Relaxed structures: Ta5VRhNi

In Ta5VRhNi, every Ta atom was replaced by Ti, Cr or Nb. Each began in the structure of Ta5VRhNi, and the atoms and the lattice relaxed within its symmetry.

Ta5VRhNi (Pmm2), relaxed in PBEsol:
{"group": "Pmm2", "cell": {"a": 5.037, "b": 5.054, "c": 4.957}, "sites": [["Ni", "1d", 0.5, 0.5, 0.0004], ["Rh", "1a", 0, 0, 0.4997], ["Ta", "1c", 0.5, 0, 0.2482], ["Ta", "2f", 0.2511, 0.5, 0.5036], ["Ta", "2g", 0, 0.2501, 0.9973], ["V", "1c", 0.5, 0, 0.7501]]}

Ta5VRhNi (Pmm2), relaxed in HSE06:
{"group": "Pmm2", "cell": {"a": 5.058, "b": 5.074, "c": 4.984}, "sites": [["Ni", "1a", 0, 0, 0.0007], ["Rh", "1d", 0.5, 0.5, 0.4989], ["Ta", "1b", 0, 0.5, 0.2471], ["Ta", "2e", 0.2492, 0, 0.5046], ["Ta", "2h", 0.5, 0.2498, 0.9971], ["V", "1b", 0, 0.5, 0.7498]]}

Ti5VRhNi (Pmm2), relaxed in r2SCAN:
{"group": "Pmm2", "cell": {"a": 4.948, "b": 4.967, "c": 4.826}, "sites": [["Ni", "1a", 0, 0, 0.0027], ["Rh", "1d", 0.5, 0.5, 0.4972], ["Ti", "1c", 0.5, 0, 0.7571], ["Ti", "2f", 0.2474, 0.5, 0.0001], ["Ti", "2g", 0, 0.2429, 0.4957], ["V", "1c", 0.5, 0, 0.2513]]}

Ti5VRhNi (Pmm2), relaxed in HSE06:
{"group": "Pmm2", "cell": {"a": 4.964, "b": 5.041, "c": 4.726}, "sites": [["Ni", "1a", 0, 0, 0.9975], ["Rh", "1d", 0.5, 0.5, 0.507], ["Ti", "1b", 0, 0.5, 0.2424], ["Ti", "2e", 0.2433, 0, 0.5041], ["Ti", "2h", 0.5, 0.246, 0], ["V", "1b", 0, 0.5, 0.7451]]}

VCr5RhNi (Pmm2), spin-polarized, relaxed in r2SCAN (doubtful):
{"group": "Pmm2", "cell": {"a": 4.594, "b": 4.604, "c": 4.563}, "sites": [["Cr", "1c", 0.5, 0, 0.7608], ["Cr", "2f", 0.2312, 0.5, 0.997], ["Cr", "2g", 0, 0.2452, 0.4992], ["Ni", "1a", 0, 0, 0.994], ["Rh", "1d", 0.5, 0.5, 0.5045], ["V", "1c", 0.5, 0, 0.2483]]}

Nb5VRhNi (Pmm2), relaxed in r2SCAN:
{"group": "Pmm2", "cell": {"a": 5.054, "b": 5.073, "c": 5.018}, "sites": [["Nb", "1b", 0, 0.5, 0.2473], ["Nb", "2e", 0.2477, 0, 0.5047], ["Nb", "2h", 0.5, 0.2504, 0.9968], ["Ni", "1a", 0, 0, 0.9982], ["Rh", "1d", 0.5, 0.5, 0.5009], ["V", "1b", 0, 0.5, 0.7506]]}

Nb5VRhNi (Pmm2), relaxed in HSE06:
{"group": "Pmm2", "cell": {"a": 5.03, "b": 5.051, "c": 5.0}, "sites": [["Nb", "1b", 0, 0.5, 0.246], ["Nb", "2e", 0.2479, 0, 0.5056], ["Nb", "2h", 0.5, 0.2507, 0.9972], ["Ni", "1a", 0, 0, 0.9972], ["Rh", "1d", 0.5, 0.5, 0.5012], ["V", "1b", 0, 0.5, 0.7502]]}

VCr5RhNi (P1), held on the lattice of Ta5VRhNi, spin-polarized, relaxed in PBEsol (doubtful):
8
Lattice="5.0373 0 0 0 5.0544 0 0 0 4.9573" pbc="T T T"
Cr 2.519 1.235 0.119
Cr 2.519 3.819 0.118
Cr 5.036 2.527 1.221
Cr 1.066 0 2.399
Cr 3.971 0 2.4
Rh 2.518 2.526 2.461
V 0 2.528 3.732
Ni 0 0 4.901
